Relaxed structures from a DFT study of a single Cu adatom on Ru(0001), with a full layer of H in fcc hollows

They can include metastable forms and reference structures, such as a clean host or a free molecule. Learned potentials proposed many of the starting structures, and made any amorphous part.

A clean slab (H16Ru64), relaxed in r2SCAN+rVV10 with the first 32 atoms held:
80
Lattice="10.788 0 0 -5.394 9.3427 0 0 0 22.9" pbc="T T F"
Ru -0.002 1.559 2
Ru 2.695 1.559 2
Ru 5.392 1.559 2
Ru 8.089 1.559 2
Ru -1.35 3.894 2
Ru 1.347 3.894 2
Ru 4.044 3.894 2
Ru 6.741 3.894 2
Ru -2.699 6.23 2
Ru -0.002 6.23 2
Ru 2.695 6.23 2
Ru 5.392 6.23 2
Ru -4.047 8.566 2
Ru -1.35 8.566 2
Ru 1.347 8.566 2
Ru 4.044 8.566 2
Ru 1.347 0.78 4.126
Ru 4.044 0.78 4.126
Ru 6.741 0.78 4.126
Ru 9.438 0.78 4.126
Ru -0.002 3.116 4.126
Ru 2.695 3.116 4.126
Ru 5.392 3.116 4.126
Ru 8.089 3.116 4.126
Ru -1.35 5.452 4.126
Ru 1.347 5.452 4.126
Ru 4.044 5.452 4.126
Ru 6.741 5.452 4.126
Ru -2.699 7.787 4.126
Ru -0.002 7.787 4.126
Ru 2.695 7.787 4.126
Ru 5.392 7.787 4.126
Ru -0.002 1.559 6.23
Ru 2.695 1.559 6.23
Ru 5.392 1.559 6.23
Ru 8.089 1.559 6.23
Ru -1.35 3.894 6.23
Ru 1.347 3.894 6.23
Ru 4.044 3.894 6.23
Ru 6.741 3.894 6.23
Ru -2.699 6.23 6.23
Ru -0.002 6.23 6.23
Ru 2.695 6.23 6.23
Ru 5.392 6.23 6.23
Ru -4.047 8.566 6.23
Ru -1.35 8.566 6.23
Ru 1.347 8.566 6.23
Ru 4.044 8.566 6.23
Ru 1.347 0.78 8.341
Ru 4.044 0.78 8.341
Ru 6.741 0.78 8.341
Ru 9.438 0.78 8.341
Ru -0.002 3.116 8.341
Ru 2.695 3.116 8.341
Ru 5.392 3.116 8.341
Ru 8.089 3.116 8.341
Ru -1.35 5.452 8.341
Ru 1.347 5.452 8.341
Ru 4.044 5.452 8.341
Ru 6.741 5.452 8.341
Ru -2.699 7.787 8.341
Ru -0.002 7.787 8.341
Ru 2.695 7.787 8.341
Ru 5.392 7.787 8.341
H -0.002 0.002 9.374
H 2.695 0.002 9.374
H 5.392 0.002 9.374
H 8.089 0.002 9.374
H -1.35 2.337 9.374
H 1.347 2.337 9.374
H 4.044 2.337 9.374
H 6.741 2.337 9.374
H -2.699 4.673 9.374
H -0.002 4.673 9.374
H 2.695 4.673 9.374
H 5.392 4.673 9.374
H -4.047 7.009 9.374
H -1.35 7.009 9.374
H 1.347 7.009 9.374
H 4.044 7.009 9.374

A clean slab (H16Ru64), relaxed in rev-vdW-DF2 with the first 32 atoms held:
80
Lattice="10.788 0 0 -5.394 9.3427 0 0 0 22.9" pbc="T T F"
Ru -0.002 1.559 2
Ru 2.695 1.559 2
Ru 5.392 1.559 2
Ru 8.089 1.559 2
Ru -1.35 3.894 2
Ru 1.347 3.894 2
Ru 4.044 3.894 2
Ru 6.741 3.894 2
Ru -2.699 6.23 2
Ru -0.002 6.23 2
Ru 2.695 6.23 2
Ru 5.392 6.23 2
Ru -4.047 8.566 2
Ru -1.35 8.566 2
Ru 1.347 8.566 2
Ru 4.044 8.566 2
Ru 1.347 0.78 4.126
Ru 4.044 0.78 4.126
Ru 6.741 0.78 4.126
Ru 9.438 0.78 4.126
Ru -0.002 3.116 4.126
Ru 2.695 3.116 4.126
Ru 5.392 3.116 4.126
Ru 8.089 3.116 4.126
Ru -1.35 5.452 4.126
Ru 1.347 5.452 4.126
Ru 4.044 5.452 4.126
Ru 6.741 5.452 4.126
Ru -2.699 7.787 4.126
Ru -0.002 7.787 4.126
Ru 2.695 7.787 4.126
Ru 5.392 7.787 4.126
Ru -0.002 1.559 6.25
Ru 2.695 1.559 6.25
Ru 5.392 1.559 6.25
Ru 8.089 1.559 6.25
Ru -1.35 3.894 6.25
Ru 1.347 3.894 6.25
Ru 4.044 3.894 6.25
Ru 6.741 3.894 6.25
Ru -2.699 6.23 6.25
Ru -0.002 6.23 6.25
Ru 2.695 6.23 6.25
Ru 5.392 6.23 6.25
Ru -4.047 8.566 6.25
Ru -1.35 8.566 6.25
Ru 1.347 8.566 6.25
Ru 4.044 8.566 6.25
Ru 1.347 0.78 8.378
Ru 4.044 0.78 8.378
Ru 6.741 0.78 8.378
Ru 9.438 0.78 8.378
Ru -0.002 3.116 8.378
Ru 2.695 3.116 8.378
Ru 5.392 3.116 8.378
Ru 8.089 3.116 8.378
Ru -1.35 5.452 8.378
Ru 1.347 5.452 8.378
Ru 4.044 5.452 8.378
Ru 6.741 5.452 8.378
Ru -2.699 7.787 8.378
Ru -0.002 7.787 8.378
Ru 2.695 7.787 8.378
Ru 5.392 7.787 8.378
H -0.002 0.002 9.431
H 2.695 0.002 9.431
H 5.392 0.002 9.431
H 8.089 0.002 9.431
H -1.35 2.337 9.431
H 1.347 2.337 9.431
H 4.044 2.337 9.431
H 6.741 2.337 9.431
H -2.699 4.673 9.431
H -0.002 4.673 9.431
H 2.695 4.673 9.431
H 5.392 4.673 9.431
H -4.047 7.009 9.431
H -1.35 7.009 9.431
H 1.347 7.009 9.431
H 4.044 7.009 9.431

A clean slab (H16Ru64), relaxed in RPBE with the first 32 atoms held:
80
Lattice="10.788 0 0 -5.394 9.3427 0 0 0 22.9" pbc="T T F"
Ru -0.002 1.559 2
Ru 2.695 1.559 2
Ru 5.392 1.559 2
Ru 8.089 1.559 2
Ru -1.35 3.894 2
Ru 1.347 3.894 2
Ru 4.044 3.894 2
Ru 6.741 3.894 2
Ru -2.699 6.23 2
Ru -0.002 6.23 2
Ru 2.695 6.23 2
Ru 5.392 6.23 2
Ru -4.047 8.566 2
Ru -1.35 8.566 2
Ru 1.347 8.566 2
Ru 4.044 8.566 2
Ru 1.347 0.78 4.126
Ru 4.044 0.78 4.126
Ru 6.741 0.78 4.126
Ru 9.438 0.78 4.126
Ru -0.002 3.116 4.126
Ru 2.695 3.116 4.126
Ru 5.392 3.116 4.126
Ru 8.089 3.116 4.126
Ru -1.35 5.452 4.126
Ru 1.347 5.452 4.126
Ru 4.044 5.452 4.126
Ru 6.741 5.452 4.126
Ru -2.699 7.787 4.126
Ru -0.002 7.787 4.126
Ru 2.695 7.787 4.126
Ru 5.392 7.787 4.126
Ru -0.002 1.559 6.278
Ru 2.695 1.559 6.278
Ru 5.392 1.559 6.278
Ru 8.089 1.559 6.278
Ru -1.35 3.894 6.278
Ru 1.347 3.894 6.278
Ru 4.044 3.894 6.278
Ru 6.741 3.894 6.278
Ru -2.699 6.23 6.278
Ru -0.002 6.23 6.278
Ru 2.695 6.23 6.278
Ru 5.392 6.23 6.278
Ru -4.047 8.566 6.278
Ru -1.35 8.566 6.278
Ru 1.347 8.566 6.278
Ru 4.044 8.566 6.278
Ru 1.347 0.78 8.435
Ru 4.044 0.78 8.435
Ru 6.741 0.78 8.435
Ru 9.438 0.78 8.435
Ru -0.002 3.116 8.435
Ru 2.695 3.116 8.435
Ru 5.392 3.116 8.435
Ru 8.089 3.116 8.435
Ru -1.35 5.452 8.435
Ru 1.347 5.452 8.435
Ru 4.044 5.452 8.435
Ru 6.741 5.452 8.435
Ru -2.699 7.787 8.435
Ru -0.002 7.787 8.435
Ru 2.695 7.787 8.435
Ru 5.392 7.787 8.435
H -0.002 0.002 9.489
H 2.695 0.002 9.489
H 5.392 0.002 9.489
H 8.089 0.002 9.489
H -1.35 2.337 9.489
H 1.347 2.337 9.489
H 4.044 2.337 9.489
H 6.741 2.337 9.489
H -2.699 4.673 9.489
H -0.002 4.673 9.489
H 2.695 4.673 9.489
H 5.392 4.673 9.489
H -4.047 7.009 9.489
H -1.35 7.009 9.489
H 1.347 7.009 9.489
H 4.044 7.009 9.489
